Relaxed point defects in ScOs5Al7 (I4mm)

Each is one defect in a periodic cell, named by the atoms that it adds and removes. Nearby atoms may have rearranged, and its site needn't be the most stable one. Unless it was free, the lattice is the bulk crystal's, which may come from another functional.

One Sc vacancy (Al56Os40Sc7), relaxed in r2SCAN:
103
Lattice="6.2898 -6.2898 0 6.2898 6.2898 0 -14.1519 -17.2968 18.6729" pbc="T T T"
Sc 3.133 -3.133 0.002
Sc 3.112 -0.042 0.005
Sc 6.332 3.178 0.005
Os 4.759 -4.759 1.635
Os 7.808 -4.788 1.582
Os 11.078 -1.518 1.582
Os 4.723 -1.585 1.722
Os 7.888 -1.598 1.686
Os 4.709 1.581 1.696
Os 7.874 1.567 1.722
Al 6.359 -6.359 2.818
Al 3.167 -6.31 2.916
Al 6.31 -3.167 2.916
Al 9.44 -3.15 2.91
Al 0.005 -3.137 2.891
Al 3.142 -3.142 2.895
Al 3.137 -0.005 2.891
Al 6.3 -0.01 2.927
Al 1.581 -7.871 4.447
Al 4.745 -7.864 4.445
Al -1.567 -4.723 4.443
Al 1.582 -4.721 4.442
Al 4.743 -4.743 4.428
Al 7.864 -4.745 4.445
Al 4.721 -1.582 4.442
Al 1.578 -1.578 4.627
Os 0.01 -9.456 5.704
Os 3.153 -9.442 5.702
Os -3.135 -6.289 5.729
Os 0.008 -6.297 5.717
Os 3.167 -6.3 5.704
Os 6.296 -6.296 5.744
Os -0.001 -3.155 5.729
Os 3.161 -3.161 5.717
Al 1.583 -11.004 7.221
Al -1.559 -7.872 7.217
Al 1.58 -7.87 7.21
Al 4.714 -7.872 7.221
Al -1.569 -4.721 7.222
Al 1.583 -4.731 7.217
Al 4.722 -4.722 7.221
Al 1.583 -1.583 7.267
Os 0.002 -12.582 8.735
Os -3.139 -9.441 8.739
Os 0.006 -9.438 8.735
Os 3.148 -9.438 8.738
Os -3.139 -6.293 8.74
Os 0.004 -6.293 8.737
Os 3.148 -6.296 8.735
Os 0.004 -3.151 8.74
Al -1.566 -14.153 9.98
Al -4.712 -11.012 9.98
Al -1.568 -11.012 9.983
Al 1.574 -11.013 9.98
Al -4.715 -7.864 9.99
Al -1.568 -7.867 9.98
Al 1.574 -7.864 9.978
Al -1.569 -4.721 9.981
Al -3.145 -15.725 11.494
Al -6.285 -12.584 11.495
Al -3.143 -12.582 11.499
Al 0.001 -12.581 11.501
Al -6.287 -9.437 11.498
Al -3.14 -9.44 11.499
Al 0.003 -9.437 11.499
Al -3.142 -6.292 11.498
Os -4.716 -14.153 12.836
Os -1.572 -14.159 12.838
Os -7.861 -11.008 12.833
Os -4.719 -11.009 12.835
Os -1.57 -11.009 12.836
Os 1.579 -11.007 12.838
Os -4.714 -7.865 12.837
Os -1.571 -7.861 12.835
Al -6.289 -15.722 14.199
Al -3.154 -15.715 14.188
Al -9.438 -12.587 14.195
Al -6.287 -12.583 14.19
Al -3.147 -12.58 14.199
Al 0.001 -12.58 14.202
Al -6.283 -9.431 14.195
Al -3.14 -9.439 14.198
Al -7.864 -17.295 15.726
Al -4.706 -17.293 15.723
Al -10.999 -14.16 15.726
Al -1.577 -14.163 15.723
Al -7.87 -14.147 15.728
Al -4.727 -14.142 15.73
Al -7.879 -10.991 15.691
Al -4.722 -11 15.728
Os -9.455 -18.882 16.936
Os -6.28 -18.879 16.924
Os -6.277 -15.704 16.936
Os -12.619 -15.758 16.987
Os -3.095 -15.774 17.033
Os -9.438 -15.721 16.951
Os -9.401 -12.54 16.987
Os -6.359 -12.511 16.989
Sc -7.865 -20.405 18.642
Sc -7.876 -17.283 18.649
Sc -4.754 -17.294 18.642
Sc -10.994 -14.165 18.635
Os -1.585 -17.284 18.652

One Os vacancy (Al56Os39Sc8), relaxed in r2SCAN:
103
Lattice="6.2898 -6.2898 0 6.2898 6.2898 0 -14.1519 -17.2968 18.6729" pbc="T T T"
Os 4.712 -4.712 1.7
Os 7.867 -4.712 1.699
Os 1.575 -1.575 1.699
Os 4.716 -1.573 1.725
Os 7.862 -1.573 1.724
Os 11.002 -1.577 1.699
Os 4.716 1.574 1.725
Os 7.862 1.574 1.725
Al 6.289 -6.289 2.751
Al 3.158 -6.29 2.936
Al 6.29 -3.158 2.936
Al 0 -3.13 2.936
Al 3.143 -3.143 2.938
Al 9.434 -3.144 2.938
Al 3.13 0 2.936
Al 6.29 0 2.927
Al 1.573 -7.863 4.458
Al 4.723 -7.857 4.497
Al -1.572 -4.718 4.458
Al 1.572 -4.717 4.457
Al 4.722 -4.722 4.497
Al 7.857 -4.723 4.497
Al 1.565 -1.565 4.498
Al 4.717 -1.572 4.457
Os 0 -9.438 5.745
Os 3.145 -9.435 5.733
Os -3.148 -6.29 5.745
Os 0.001 -6.291 5.741
Os 3.148 -6.29 5.745
Os 0 -3.142 5.745
Os 3.145 -3.145 5.732
Al 1.604 -10.976 7.239
Al -1.591 -7.88 7.235
Al 1.591 -7.88 7.236
Al 4.686 -7.894 7.239
Al -1.59 -4.7 7.235
Al 1.591 -4.699 7.235
Al 4.686 -4.686 7.238
Al 1.604 -1.604 7.239
Os 0.001 -12.58 8.733
Os 0 -9.452 8.73
Os -3.162 -6.29 8.73
Os -0.001 -6.289 8.726
Os 3.162 -6.29 8.73
Os 0 -3.128 8.73
Os -3.144 -9.435 8.755
Os 3.145 -9.435 8.756
Al -1.578 -14.158 9.987
Al -4.72 -11.01 9.978
Al -1.577 -11.002 9.987
Al 1.578 -11.001 9.987
Al -4.71 -7.869 9.986
Al -1.57 -7.86 9.978
Al 1.57 -7.859 9.978
Al -1.57 -4.72 9.978
Al -3.145 -15.724 11.489
Al -6.29 -12.579 11.488
Al -3.147 -12.579 11.486
Al 0.001 -12.58 11.491
Al -6.29 -9.437 11.486
Al -3.144 -9.436 11.488
Al 0 -9.433 11.486
Al -3.143 -6.29 11.486
Os -4.718 -14.151 12.811
Os -1.571 -14.15 12.809
Os -7.862 -11.008 12.813
Os -4.718 -11.008 12.812
Os -1.569 -11.01 12.808
Os 1.57 -11.009 12.809
Os -4.718 -7.861 12.808
Os -1.571 -7.862 12.812
Al -6.291 -15.727 14.18
Al -3.146 -15.723 14.179
Al -9.436 -12.581 14.179
Al -6.289 -12.58 14.181
Al -3.143 -12.578 14.18
Al 0 -12.579 14.183
Al -6.288 -9.433 14.179
Al -3.142 -9.437 14.179
Al -7.861 -17.298 15.714
Al -4.719 -17.297 15.712
Al -11.007 -14.152 15.711
Al -7.861 -14.152 15.711
Al -4.718 -14.151 15.711
Al -1.572 -14.151 15.712
Al -7.862 -11.007 15.699
Al -4.717 -11.008 15.711
Os -9.434 -18.869 16.919
Os -6.289 -18.87 16.919
Os -12.577 -15.722 16.915
Os -9.434 -15.725 16.918
Os -6.29 -15.725 16.919
Os -3.147 -15.722 16.914
Os -9.437 -12.582 16.915
Os -6.288 -12.581 16.916
Sc -7.863 -11.006 18.602
Sc -7.863 -20.436 18.656
Sc -11.002 -17.297 18.656
Sc -7.862 -17.297 18.661
Sc -4.723 -17.296 18.656
Sc -11.007 -14.152 18.658
Sc -7.862 -14.157 18.656
Sc -4.718 -14.151 18.659

One Al vacancy (Al55Os40Sc8), relaxed in r2SCAN:
103
Lattice="6.2898 -6.2898 0 6.2898 6.2898 0 -14.1519 -17.2968 18.6729" pbc="T T T"
Os 4.717 -4.717 1.713
Os 7.862 -4.715 1.714
Os 1.572 -1.572 1.698
Os 4.719 -1.572 1.714
Os 7.862 -1.572 1.737
Os 11.005 -1.572 1.714
Os 4.717 1.572 1.714
Os 7.862 1.57 1.714
Al 3.15 -6.284 2.928
Al 6.293 -6.293 2.922
Al 6.284 -3.15 2.928
Al 9.44 -3.151 2.929
Al 0.004 -3.141 2.921
Al 3.141 -3.141 2.921
Al 3.141 -0.004 2.921
Al 6.284 0.005 2.927
Al 1.572 -7.862 4.461
Al 4.719 -7.861 4.465
Al -1.571 -4.719 4.466
Al 1.572 -4.717 4.465
Al 4.718 -4.718 4.466
Al 7.861 -4.719 4.465
Al 1.572 -1.572 4.463
Al 4.717 -1.572 4.465
Os 0.001 -9.432 5.735
Os 3.143 -9.433 5.732
Os -3.145 -6.29 5.738
Os 0.002 -6.292 5.738
Os 3.142 -6.291 5.735
Os 6.29 -6.29 5.735
Os 0 -3.145 5.738
Os 3.145 -3.145 5.736
Al 1.576 -11.003 7.229
Al -1.576 -7.866 7.23
Al 1.576 -7.866 7.23
Al 4.713 -7.866 7.229
Al -1.576 -4.714 7.23
Al 1.576 -4.714 7.23
Al 4.713 -4.713 7.229
Al 1.577 -1.577 7.23
Os 0.001 -12.58 8.727
Os 0 -6.29 8.742
Os -3.145 -9.434 8.756
Os 0 -9.439 8.752
Os 3.145 -9.434 8.754
Os -3.15 -6.29 8.753
Os 3.149 -6.29 8.752
Os 0 -3.14 8.753
Al -1.56 -14.139 9.994
Al -4.717 -11.006 9.986
Al -1.559 -11.02 9.994
Al 1.56 -11.019 9.994
Al -1.573 -7.862 9.986
Al 1.573 -7.863 9.985
Al -4.73 -7.849 9.995
Al -1.573 -4.717 9.985
Al -3.145 -15.724 11.51
Al -6.29 -12.579 11.489
Al -3.155 -12.579 11.496
Al -6.29 -9.445 11.497
Al -3.144 -9.435 11.508
Al 0 -9.424 11.496
Al -3.135 -6.289 11.497
Al 0.001 -12.58 11.631
Os -1.579 -14.158 12.803
Os -4.726 -14.144 12.824
Os -7.854 -11.015 12.825
Os -4.725 -11.016 12.823
Os -1.578 -11.001 12.803
Os 1.578 -11.001 12.803
Os -4.71 -7.869 12.803
Os -1.564 -7.854 12.823
Al -6.29 -15.733 14.153
Al -3.145 -15.725 14.181
Al -9.443 -12.58 14.153
Al -6.29 -12.58 14.181
Al -3.136 -12.579 14.153
Al -6.289 -9.426 14.153
Al -3.145 -9.435 14.181
Al -7.818 -17.341 15.679
Al -4.762 -17.341 15.679
Al -11.051 -14.108 15.679
Al -7.857 -14.147 15.699
Al -4.723 -14.147 15.698
Al -1.528 -14.107 15.679
Al -7.857 -11.012 15.698
Al -4.723 -11.012 15.699
Os -9.411 -18.869 16.902
Os -12.579 -15.701 16.902
Os -9.434 -15.725 16.886
Os -6.29 -15.748 16.902
Os -3.145 -15.724 16.885
Os -9.458 -12.58 16.902
Os -6.29 -12.58 16.912
Os -6.29 -18.869 17.046
Sc -11.007 -17.296 18.64
Sc -7.863 -14.152 18.64
Sc -4.717 -14.152 18.641
Sc -7.863 -11.007 18.64
Sc -7.873 -20.452 18.658
Sc -7.872 -17.287 18.658
Sc -4.707 -17.286 18.658
Sc -10.996 -14.163 18.658
